Relaxed structures from a DFT study of Ge on S's site in free-standing monolayer 2H-MoS2

They can include metastable forms and reference structures, such as a clean host or a free molecule. Learned potentials proposed many of the starting structures, and made any amorphous part.

A slab (GeMo36S71, net moment 2 μB), relaxed in rev-vdW-DF2:
108
Lattice="19.0201 0 0 -9.5101 16.4719 0 0 0 19" pbc="T T F"
S 0 1.83 7.643
S 3.181 1.833 7.671
S 6.343 1.833 7.716
S 9.509 1.832 7.722
S 12.676 1.833 7.711
S 15.84 1.834 7.667
S -1.593 4.583 7.666
S 1.593 4.582 7.669
S 4.759 4.577 7.715
S 7.925 4.576 7.725
S 11.093 4.577 7.722
S 14.261 4.578 7.709
S -3.175 7.323 7.71
S 0.001 7.327 7.703
S 3.175 7.321 7.714
S 6.341 7.321 7.725
S 9.509 7.321 7.727
S 12.678 7.322 7.722
S -4.758 10.066 7.722
S -1.586 10.068 7.715
S 1.587 10.067 7.716
S 4.757 10.065 7.722
S 7.926 10.065 7.724
S 11.095 10.065 7.724
S -6.341 12.808 7.715
S -3.17 12.81 7.717
S 0 12.812 7.718
S 3.17 12.809 7.716
S 6.342 12.808 7.713
S 9.511 12.808 7.714
S -7.922 15.547 7.672
S 7.925 15.547 7.67
S -4.75 15.554 7.708
S -1.584 15.557 7.717
S 1.583 15.557 7.716
S 4.751 15.553 7.704
Mo 0.001 0.026 9.205
Mo 15.867 0.01 9.248
Mo -1.564 2.734 9.202
Mo 1.563 2.732 9.204
Mo -0.001 5.472 9.247
Mo 3.155 0.009 9.252
Mo 6.338 0.002 9.281
Mo 9.51 0 9.287
Mo 12.683 0.002 9.277
Mo 4.745 2.743 9.273
Mo 7.922 2.745 9.29
Mo 11.098 2.745 9.287
Mo 14.275 2.743 9.267
Mo -3.163 5.484 9.267
Mo 3.162 5.483 9.272
Mo 6.338 5.489 9.29
Mo 9.51 5.49 9.294
Mo 12.682 5.49 9.286
Mo -4.754 8.234 9.287
Mo -1.585 8.233 9.276
Mo 1.585 8.232 9.278
Mo 4.753 8.234 9.29
Mo 7.924 8.236 9.295
Mo 11.095 8.236 9.293
Mo -6.341 10.984 9.29
Mo -3.17 10.981 9.286
Mo 0 10.98 9.284
Mo 3.17 10.981 9.286
Mo 6.341 10.984 9.29
Mo 9.51 10.984 9.29
Mo -7.928 13.737 9.273
Mo -4.758 13.728 9.281
Mo -1.586 13.727 9.285
Mo 1.586 13.727 9.284
Mo 4.758 13.728 9.278
Mo 7.928 13.738 9.271
S 3.113 1.827 10.818
S 6.325 1.829 10.85
S 12.696 1.829 10.845
S 15.906 1.828 10.813
S -1.555 4.529 10.813
S 1.552 4.528 10.815
S 4.741 4.569 10.845
S 14.278 4.568 10.84
S -3.161 7.308 10.845
S -0.001 7.298 10.831
S 3.16 7.308 10.848
S -1.583 10.06 10.85
S -6.347 12.825 10.85
S 6.346 12.826 10.848
S 9.51 12.827 10.845
S -7.95 15.609 10.817
S -4.774 15.568 10.836
S 4.775 15.568 10.831
S 7.951 15.609 10.815
S 9.511 1.829 10.856
S 7.922 4.573 10.86
S 11.1 4.573 10.857
S 6.336 7.319 10.86
S 9.511 7.321 10.862
S 12.684 7.318 10.857
S -4.753 10.066 10.855
S 1.584 10.06 10.85
S 4.754 10.067 10.856
S 7.925 10.071 10.86
S 11.095 10.07 10.859
S -3.173 12.814 10.852
S 0.001 12.811 10.852
S 3.174 12.815 10.85
S -1.589 15.558 10.852
S 1.591 15.558 10.85
Ge -0.001 1.832 11.357

A slab (GeMo81S161, net moment 2 μB), relaxed in r2SCAN+rVV10:
243
Lattice="28.5506 0 0 -14.2753 24.7256 0 0 0 19" pbc="T T F"
S 0 1.831 7.665
S 3.186 1.833 7.694
S 6.349 1.834 7.748
S 22.2 1.833 7.743
S 25.366 1.833 7.69
S -1.594 4.59 7.689
S 1.594 4.588 7.693
S 4.764 4.581 7.744
S 23.787 4.582 7.738
S -3.177 7.331 7.743
S 0 7.335 7.734
S 3.177 7.329 7.746
S -11.103 21.057 7.748
S 11.103 21.057 7.746
S 14.276 21.057 7.743
S -12.683 23.798 7.695
S -9.509 23.805 7.739
S 9.51 23.805 7.735
S 12.686 23.799 7.693
S 9.519 1.832 7.765
S 12.69 1.833 7.774
S 15.861 1.833 7.774
S 19.031 1.833 7.766
S 7.933 4.58 7.763
S 11.104 4.58 7.773
S 14.275 4.58 7.777
S 17.446 4.58 7.773
S 20.616 4.58 7.761
S 6.347 7.328 7.763
S 9.519 7.327 7.773
S 12.69 7.327 7.779
S 15.861 7.327 7.779
S 19.032 7.327 7.774
S 22.202 7.329 7.761
S -4.761 10.075 7.766
S -1.588 10.079 7.756
S 1.588 10.078 7.756
S 4.761 10.074 7.766
S 7.932 10.074 7.773
S 11.104 10.074 7.779
S 14.275 10.073 7.78
S 17.447 10.074 7.779
S 20.618 10.074 7.773
S -6.346 12.821 7.774
S -3.173 12.822 7.769
S 0 12.824 7.767
S 3.173 12.822 7.769
S 6.346 12.821 7.774
S 9.518 12.82 7.777
S 12.689 12.82 7.779
S 15.861 12.82 7.779
S 19.033 12.82 7.777
S -7.931 15.567 7.774
S -4.759 15.568 7.773
S -1.586 15.569 7.773
S 1.586 15.569 7.773
S 4.759 15.568 7.773
S 7.931 15.567 7.774
S 11.103 15.566 7.773
S 14.275 15.566 7.773
S 17.447 15.566 7.773
S -9.517 18.313 7.765
S -6.344 18.313 7.769
S -3.172 18.315 7.773
S 0 18.315 7.774
S 3.172 18.315 7.773
S 6.344 18.313 7.769
S 9.517 18.313 7.765
S 12.689 18.312 7.762
S 15.862 18.312 7.762
S -7.928 21.059 7.757
S -4.756 21.061 7.767
S -1.585 21.062 7.773
S 1.585 21.062 7.773
S 4.756 21.061 7.767
S 7.928 21.058 7.756
S -6.34 23.809 7.758
S -3.17 23.81 7.769
S 0 23.81 7.773
S 3.17 23.81 7.769
S 6.339 23.809 7.756
Mo 0.001 0.025 9.214
Mo -1.567 2.737 9.21
Mo 1.566 2.735 9.213
Mo 3.157 0.01 9.266
Mo 6.34 0.002 9.303
Mo 9.514 0 9.32
Mo 12.688 0 9.328
Mo 15.862 0 9.328
Mo 19.037 0 9.32
Mo 22.211 0.002 9.299
Mo 25.396 0.01 9.262
Mo 4.746 2.744 9.289
Mo 7.925 2.747 9.316
Mo 11.101 2.747 9.327
Mo 14.275 2.747 9.331
Mo 17.45 2.747 9.327
Mo 20.626 2.747 9.313
Mo 23.804 2.745 9.283
Mo -3.164 5.486 9.282
Mo -0.001 5.476 9.261
Mo 3.163 5.485 9.287
Mo 6.34 5.492 9.313
Mo 9.514 5.494 9.325
Mo 12.688 5.494 9.332
Mo 15.862 5.494 9.332
Mo 19.037 5.493 9.326
Mo 22.21 5.492 9.309
Mo -4.755 8.237 9.313
Mo -1.586 8.237 9.298
Mo 1.586 8.236 9.3
Mo 4.755 8.237 9.315
Mo 7.928 8.24 9.327
Mo 11.102 8.241 9.333
Mo 14.275 8.242 9.335
Mo 17.449 8.241 9.333
Mo 20.622 8.24 9.326
Mo -6.343 10.987 9.327
Mo -3.171 10.986 9.32
Mo 0 10.986 9.315
Mo 3.171 10.986 9.32
Mo 6.343 10.987 9.327
Mo 9.516 10.989 9.332
Mo 12.689 10.989 9.335
Mo 15.862 10.989 9.335
Mo 19.035 10.989 9.332
Mo -7.931 13.736 9.331
Mo -4.758 13.735 9.328
Mo -1.586 13.735 9.326
Mo 1.586 13.735 9.326
Mo 4.758 13.735 9.328
Mo 7.931 13.736 9.331
Mo 11.103 13.737 9.332
Mo 14.275 13.738 9.333
Mo 17.448 13.737 9.332
Mo -9.518 16.486 9.327
Mo -6.345 16.484 9.328
Mo -3.173 16.484 9.329
Mo 0 16.483 9.329
Mo 3.173 16.484 9.329
Mo 6.345 16.484 9.328
Mo 9.518 16.486 9.327
Mo 12.69 16.487 9.325
Mo 15.861 16.487 9.325
Mo -11.106 19.237 9.315
Mo -7.933 19.233 9.32
Mo -4.76 19.232 9.326
Mo -1.587 19.231 9.329
Mo 1.587 19.231 9.329
Mo 4.76 19.232 9.326
Mo 7.933 19.233 9.32
Mo 11.106 19.237 9.315
Mo 14.275 19.236 9.312
Mo -12.693 21.991 9.288
Mo -9.521 21.981 9.303
Mo -6.347 21.98 9.316
Mo -3.174 21.979 9.326
Mo 0 21.979 9.329
Mo 3.174 21.979 9.326
Mo 6.348 21.98 9.315
Mo 9.522 21.981 9.3
Mo 12.693 21.991 9.287
S 3.111 1.829 10.818
S 25.438 1.83 10.813
S -1.555 4.529 10.813
S 1.552 4.527 10.816
S 23.81 4.569 10.845
S -0.001 7.298 10.838
S -9.54 23.823 10.843
S 9.541 23.824 10.838
S -12.717 23.865 10.818
S 12.717 23.865 10.816
S 6.322 1.831 10.859
S 9.507 1.831 10.876
S 12.686 1.831 10.884
S 15.865 1.831 10.884
S 19.045 1.831 10.876
S 22.229 1.831 10.854
S 4.74 4.569 10.851
S 7.92 4.575 10.874
S 11.098 4.577 10.884
S 14.275 4.578 10.888
S 17.453 4.577 10.884
S 20.632 4.575 10.872
S -3.161 7.306 10.854
S 3.16 7.307 10.857
S 6.336 7.319 10.874
S 9.511 7.323 10.884
S 12.687 7.325 10.889
S 15.863 7.325 10.889
S 19.039 7.323 10.884
S 22.215 7.318 10.872
S -4.752 10.064 10.876
S -1.583 10.059 10.867
S 1.583 10.06 10.867
S 4.753 10.065 10.876
S 7.926 10.07 10.884
S 11.101 10.073 10.889
S 14.275 10.073 10.891
S 17.45 10.073 10.889
S 20.624 10.07 10.884
S -6.343 12.818 10.884
S -3.171 12.815 10.88
S 0 12.813 10.877
S 3.171 12.815 10.88
S 6.343 12.818 10.884
S 9.516 12.821 10.888
S 12.689 12.823 10.889
S 15.862 12.823 10.889
S 19.035 12.821 10.888
S -7.932 15.571 10.884
S -4.759 15.568 10.884
S -1.586 15.565 10.883
S 1.586 15.565 10.883
S 4.759 15.568 10.884
S 7.932 15.571 10.884
S 11.104 15.573 10.884
S 14.275 15.574 10.884
S 17.447 15.573 10.884
S -9.522 18.324 10.876
S -6.349 18.32 10.88
S -3.175 18.316 10.883
S 0 18.315 10.885
S 3.175 18.316 10.883
S 6.349 18.32 10.88
S 9.522 18.324 10.876
S 12.691 18.327 10.874
S 15.859 18.326 10.873
S -11.114 21.082 10.858
S -7.94 21.071 10.868
S -4.765 21.066 10.878
S -1.588 21.064 10.883
S 1.588 21.064 10.883
S 4.765 21.066 10.878
S 7.941 21.072 10.867
S 11.114 21.083 10.856
S 14.275 21.083 10.851
S -6.357 23.814 10.868
S -3.178 23.811 10.88
S 0 23.811 10.884
S 3.178 23.811 10.88
S 6.358 23.814 10.867
Ge -0.001 1.833 11.335

A slab (GeMo36S71, charge -1, net moment 1 μB), relaxed in rev-vdW-DF2:
108
Lattice="19.0201 0 0 -9.5101 16.4719 0 0 0 19" pbc="T T F"
S 0.001 1.831 7.933
S 3.189 1.814 7.866
S 6.346 1.824 7.87
S 9.509 1.826 7.868
S 12.672 1.825 7.863
S 15.832 1.815 7.861
S -1.58 4.601 7.861
S 1.581 4.599 7.864
S 4.753 4.574 7.87
S 7.924 4.573 7.868
S 11.094 4.574 7.865
S 14.266 4.575 7.865
S -3.169 7.331 7.864
S 0 7.329 7.869
S 3.169 7.329 7.867
S 6.338 7.321 7.868
S 9.509 7.321 7.866
S 12.681 7.323 7.865
S -4.752 10.069 7.868
S -1.584 10.071 7.867
S 1.583 10.071 7.867
S 4.752 10.068 7.867
S 7.924 10.068 7.867
S 11.097 10.069 7.867
S -6.332 12.81 7.869
S -3.166 12.812 7.87
S -0.001 12.812 7.868
S 3.165 12.811 7.867
S 6.333 12.809 7.866
S 9.511 12.815 7.869
S -7.901 15.55 7.867
S 7.903 15.549 7.863
S -4.749 15.553 7.874
S -1.583 15.554 7.87
S 1.581 15.553 7.867
S 4.749 15.553 7.868
Mo 4.766 2.739 9.435
Mo 7.927 2.742 9.437
Mo 11.092 2.743 9.433
Mo 14.254 2.739 9.428
Mo 1.632 2.773 9.432
Mo 17.387 2.774 9.428
Mo -3.171 5.504 9.428
Mo -0.001 5.506 9.442
Mo 3.169 5.504 9.433
Mo 6.34 5.491 9.434
Mo 9.51 5.49 9.433
Mo 12.679 5.491 9.43
Mo -4.754 8.24 9.433
Mo -1.585 8.245 9.435
Mo 1.585 8.245 9.436
Mo 4.753 8.24 9.435
Mo 7.924 8.237 9.433
Mo 11.096 8.237 9.433
Mo -6.337 10.981 9.436
Mo -3.167 10.983 9.437
Mo 0 10.985 9.437
Mo 3.167 10.983 9.436
Mo 6.336 10.981 9.435
Mo 9.51 10.981 9.434
Mo -7.914 13.721 9.434
Mo -4.748 13.722 9.44
Mo -1.582 13.725 9.439
Mo 1.583 13.725 9.436
Mo 4.748 13.722 9.435
Mo 7.914 13.721 9.432
Mo 9.51 16.419 9.432
Mo -6.327 16.465 9.447
Mo -3.162 16.468 9.44
Mo 0 16.469 9.437
Mo 3.163 16.468 9.435
Mo 6.328 16.465 9.441
S 3.181 1.828 11.013
S 6.346 1.827 11.007
S 9.511 1.829 11.003
S 12.676 1.827 11.001
S 15.837 1.828 11.007
S -1.59 4.588 11.008
S 1.586 4.588 11.01
S 4.753 4.576 10.998
S 7.925 4.576 11.001
S 11.096 4.575 10.998
S 14.266 4.575 10.993
S -3.17 7.327 11.002
S -0.001 7.333 11.005
S 3.169 7.328 11.004
S 6.339 7.321 11.001
S 9.51 7.321 10.999
S 12.681 7.32 10.998
S -4.753 10.066 11.003
S -1.584 10.07 11.005
S 1.584 10.071 11.005
S 4.753 10.068 11.003
S 7.924 10.067 11
S 11.095 10.067 11.001
S -6.335 12.808 11.006
S -3.165 12.809 11.008
S 0.001 12.811 11.006
S 3.166 12.81 11.005
S 6.334 12.809 11.003
S 9.509 12.813 10.997
S -7.917 15.549 11.012
S 7.916 15.549 11.01
S -4.744 15.551 11.01
S -1.58 15.554 11.008
S 1.583 15.554 11.005
S 4.745 15.551 11.004
Ge -0.002 1.833 11.139

A slab (GeMo81S161, charge -1, net moment 1 μB), relaxed in r2SCAN+rVV10:
243
Lattice="28.5506 0 0 -14.2753 24.7256 0 0 0 19" pbc="T T F"
S 3.195 1.815 7.884
S 6.355 1.825 7.89
S 9.521 1.828 7.893
S 12.69 1.829 7.893
S 15.86 1.829 7.893
S 19.029 1.828 7.893
S 22.196 1.826 7.89
S 25.356 1.815 7.884
S -1.583 4.608 7.884
S 1.583 4.607 7.885
S 4.758 4.579 7.892
S 7.932 4.577 7.891
S 11.103 4.577 7.892
S 14.275 4.577 7.893
S 17.447 4.577 7.892
S 20.619 4.577 7.891
S 23.793 4.579 7.891
S -3.172 7.338 7.89
S 0 7.338 7.894
S 3.172 7.338 7.891
S 6.343 7.328 7.891
S 9.516 7.326 7.892
S 12.689 7.325 7.892
S 15.862 7.325 7.892
S 19.035 7.326 7.892
S 22.208 7.328 7.891
S -4.757 10.079 7.893
S -1.586 10.083 7.893
S 1.585 10.083 7.893
S 4.757 10.08 7.893
S 7.929 10.075 7.892
S 11.102 10.074 7.892
S 14.275 10.073 7.892
S 17.448 10.074 7.892
S 20.621 10.075 7.892
S -6.343 12.823 7.893
S -3.171 12.826 7.894
S 0 12.827 7.894
S 3.171 12.826 7.894
S 6.343 12.823 7.893
S 9.515 12.822 7.892
S 12.688 12.821 7.892
S 15.862 12.821 7.892
S 19.035 12.822 7.893
S -7.928 15.568 7.893
S -4.756 15.569 7.894
S -1.585 15.571 7.894
S 1.585 15.571 7.894
S 4.756 15.569 7.894
S 7.928 15.568 7.893
S 11.101 15.569 7.892
S 14.275 15.569 7.892
S 17.45 15.569 7.892
S -9.511 18.313 7.893
S -6.34 18.314 7.894
S -3.17 18.315 7.894
S 0 18.315 7.895
S 3.17 18.315 7.894
S 6.34 18.314 7.894
S 9.512 18.313 7.893
S 12.687 18.316 7.891
S 15.864 18.316 7.891
S -11.093 21.057 7.89
S -7.923 21.059 7.893
S -4.753 21.06 7.894
S -1.584 21.061 7.894
S 1.584 21.061 7.894
S 4.753 21.059 7.894
S 7.922 21.059 7.893
S 11.093 21.057 7.89
S 14.275 21.063 7.891
S -12.663 23.8 7.884
S -9.507 23.804 7.894
S -6.337 23.805 7.893
S -3.169 23.806 7.894
S 0 23.807 7.894
S 3.168 23.806 7.894
S 6.337 23.805 7.893
S 9.507 23.805 7.894
S 12.664 23.799 7.884
S 0 1.832 7.954
Mo 12.691 -0.002 9.45
Mo 15.86 -0.002 9.45
Mo 4.771 2.741 9.443
Mo 7.936 2.744 9.447
Mo 11.105 2.745 9.448
Mo 14.275 2.746 9.449
Mo 17.445 2.745 9.448
Mo 20.614 2.744 9.447
Mo 23.78 2.741 9.442
Mo 1.637 2.776 9.437
Mo 26.915 2.777 9.437
Mo -3.173 5.509 9.443
Mo 3.173 5.509 9.443
Mo 6.346 5.495 9.445
Mo 9.517 5.494 9.447
Mo 12.689 5.494 9.447
Mo 15.861 5.494 9.448
Mo 19.033 5.493 9.447
Mo 22.205 5.495 9.445
Mo -4.759 8.249 9.447
Mo 4.758 8.249 9.447
Mo 7.93 8.243 9.446
Mo 11.102 8.242 9.447
Mo 14.275 8.242 9.447
Mo 17.448 8.242 9.447
Mo 20.62 8.243 9.447
Mo -1.587 8.255 9.449
Mo 1.587 8.255 9.449
Mo -6.344 10.992 9.448
Mo -3.172 10.996 9.449
Mo 3.171 10.996 9.449
Mo 6.344 10.992 9.448
Mo 9.516 10.99 9.447
Mo 12.689 10.989 9.447
Mo 15.862 10.989 9.447
Mo 19.035 10.99 9.448
Mo -7.929 13.737 9.449
Mo -4.757 13.739 9.45
Mo 4.757 13.739 9.45
Mo 7.929 13.737 9.448
Mo 11.102 13.737 9.447
Mo 14.275 13.737 9.447
Mo 17.449 13.737 9.447
Mo -9.514 16.483 9.448
Mo -6.342 16.483 9.45
Mo 6.342 16.483 9.45
Mo 9.514 16.483 9.448
Mo 12.688 16.484 9.447
Mo 15.863 16.484 9.447
Mo -11.098 19.228 9.447
Mo -7.925 19.228 9.449
Mo 7.925 19.228 9.449
Mo 11.097 19.228 9.447
Mo 14.275 19.23 9.444
Mo -12.677 21.971 9.442
Mo -9.507 21.972 9.448
Mo -6.337 21.974 9.45
Mo 6.337 21.974 9.45
Mo 9.507 21.972 9.448
Mo 12.678 21.971 9.442
Mo -7.92 24.72 9.448
Mo -4.753 24.722 9.449
Mo 4.753 24.722 9.449
Mo 7.92 24.72 9.448
Mo 14.275 24.669 9.437
Mo 0 5.511 9.453
Mo 0 10.998 9.45
Mo -1.586 13.741 9.45
Mo 1.586 13.741 9.45
Mo -3.171 16.485 9.45
Mo 0 16.485 9.451
Mo 3.17 16.485 9.45
Mo -4.754 19.229 9.45
Mo -1.585 19.23 9.451
Mo 1.585 19.23 9.451
Mo 4.754 19.229 9.45
Mo -3.169 21.976 9.45
Mo 0 21.976 9.45
Mo 3.168 21.976 9.45
Mo -11.089 24.718 9.452
Mo 11.09 24.718 9.452
S 3.182 1.83 11.007
S 6.351 1.828 11.003
S 9.52 1.829 11.004
S 12.69 1.83 11.004
S 15.86 1.83 11.005
S 19.03 1.829 11.004
S 22.2 1.828 11.003
S 25.368 1.829 11.006
S -1.589 4.589 11.007
S 1.589 4.589 11.006
S 4.758 4.579 10.995
S 7.93 4.578 11.001
S 11.103 4.578 11.003
S 14.275 4.578 11.003
S 17.448 4.578 11.003
S 20.62 4.578 11.001
S 23.793 4.578 10.995
S -3.172 7.334 11.003
S 0 7.34 11.005
S 3.172 7.334 11.003
S 6.343 7.326 11.001
S 9.516 7.326 11.002
S 12.689 7.326 11.002
S 15.862 7.326 11.002
S 19.035 7.326 11.002
S 22.207 7.326 11.001
S -4.758 10.078 11.004
S -1.586 10.082 11.006
S 1.586 10.082 11.006
S 4.758 10.078 11.004
S 7.93 10.074 11.003
S 11.102 10.073 11.002
S 14.275 10.073 11.002
S 17.448 10.073 11.002
S 20.621 10.074 11.003
S -6.344 12.822 11.005
S -3.172 12.825 11.006
S 0 12.826 11.007
S 3.172 12.825 11.006
S 6.344 12.822 11.004
S 9.516 12.821 11.003
S 12.689 12.821 11.002
S 15.862 12.821 11.002
S 19.034 12.821 11.003
S -7.929 15.568 11.004
S -4.757 15.569 11.006
S -1.586 15.57 11.007
S 1.585 15.57 11.007
S 4.757 15.569 11.006
S 7.929 15.568 11.004
S 11.102 15.569 11.003
S 14.275 15.569 11.002
S 17.448 15.569 11.003
S -9.513 18.314 11.004
S -6.341 18.314 11.006
S -3.17 18.315 11.007
S 0 18.315 11.007
S 3.17 18.315 11.007
S 6.341 18.313 11.006
S 9.514 18.313 11.004
S 12.688 18.316 11.001
S 15.862 18.316 11.001
S -11.097 21.059 11.003
S -7.924 21.058 11.006
S -4.754 21.06 11.006
S -1.585 21.061 11.007
S 1.584 21.061 11.007
S 4.753 21.06 11.006
S 7.924 21.059 11.006
S 11.097 21.059 11.003
S 14.275 21.063 10.995
S -12.682 23.803 11.005
S -9.505 23.803 11.005
S -6.337 23.806 11.006
S -3.169 23.807 11.006
S 0 23.808 11.006
S 3.169 23.807 11.006
S 6.338 23.806 11.006
S 9.506 23.803 11.004
S 12.682 23.802 11.006
Ge 0.001 1.833 11.116

A slab (GeMo36S71, charge -2), relaxed in rev-vdW-DF2:
108
Lattice="19.0201 0 0 -9.5101 16.4719 0 0 0 19" pbc="T T F"
S 0 1.831 7.772
S 3.184 1.813 7.759
S 6.344 1.823 7.777
S 9.509 1.826 7.781
S 12.675 1.823 7.773
S 15.838 1.814 7.755
S -1.577 4.597 7.755
S 1.577 4.594 7.758
S 4.751 4.573 7.776
S 7.923 4.572 7.784
S 11.095 4.572 7.782
S 14.268 4.574 7.772
S -3.167 7.329 7.773
S 0 7.334 7.769
S 3.166 7.328 7.775
S 6.336 7.321 7.784
S 9.509 7.321 7.785
S 12.682 7.322 7.781
S -4.752 10.069 7.781
S -1.583 10.073 7.778
S 1.583 10.073 7.778
S 4.751 10.068 7.781
S 7.923 10.069 7.783
S 11.097 10.07 7.783
S -6.332 12.811 7.776
S -3.164 12.811 7.779
S 0 12.812 7.779
S 3.163 12.81 7.778
S 6.332 12.811 7.775
S 9.51 12.817 7.774
S -7.904 15.555 7.759
S -4.743 15.551 7.771
S -1.581 15.552 7.779
S 1.58 15.552 7.778
S 4.744 15.55 7.769
S 7.905 15.554 7.757
Mo 1.59 2.747 9.306
Mo 4.755 2.736 9.335
Mo 7.924 2.739 9.349
Mo 11.095 2.739 9.346
Mo 14.264 2.737 9.33
Mo 17.43 2.75 9.303
Mo -3.164 5.496 9.33
Mo -0.001 5.505 9.333
Mo 3.162 5.495 9.334
Mo 6.335 5.488 9.346
Mo 9.509 5.488 9.35
Mo 12.684 5.488 9.343
Mo -4.75 8.239 9.346
Mo -1.582 8.245 9.342
Mo 1.581 8.245 9.343
Mo 4.749 8.239 9.348
Mo 11.097 8.238 9.349
Mo -6.335 10.985 9.348
Mo -3.166 10.984 9.348
Mo 0 10.985 9.348
Mo 3.166 10.984 9.348
Mo 6.335 10.985 9.347
Mo 9.51 10.987 9.345
Mo -7.917 13.731 9.333
Mo -4.746 13.725 9.344
Mo -1.581 13.724 9.349
Mo 1.581 13.724 9.348
Mo 4.746 13.725 9.342
Mo 7.917 13.731 9.333
Mo -6.327 16.466 9.336
Mo -3.164 16.465 9.345
Mo 0 16.467 9.348
Mo 3.164 16.465 9.342
Mo 6.328 16.465 9.333
Mo 9.509 16.468 9.306
Mo 7.922 8.238 9.35
S 3.138 1.827 10.899
S 6.331 1.824 10.912
S 9.511 1.826 10.915
S 12.69 1.825 10.908
S 15.881 1.827 10.894
S 1.564 4.55 10.896
S -1.567 4.551 10.895
S 4.738 4.567 10.901
S 7.92 4.572 10.914
S 11.101 4.572 10.912
S 14.281 4.566 10.897
S -3.161 7.316 10.908
S -0.001 7.323 10.908
S 3.159 7.316 10.91
S 6.334 7.318 10.914
S 9.51 7.321 10.915
S 12.686 7.318 10.912
S -4.752 10.068 10.915
S -1.583 10.067 10.915
S 1.583 10.068 10.915
S 4.751 10.069 10.915
S 7.924 10.073 10.913
S 11.095 10.073 10.913
S -6.34 12.822 10.91
S -3.167 12.812 10.916
S 0.001 12.811 10.918
S 3.168 12.813 10.915
S 6.339 12.823 10.909
S 9.51 12.831 10.9
S -7.938 15.587 10.897
S -4.753 15.556 10.911
S -1.584 15.554 10.917
S 1.585 15.554 10.915
S 4.754 15.557 10.907
S 7.937 15.587 10.897
Ge -0.002 1.831 11.245
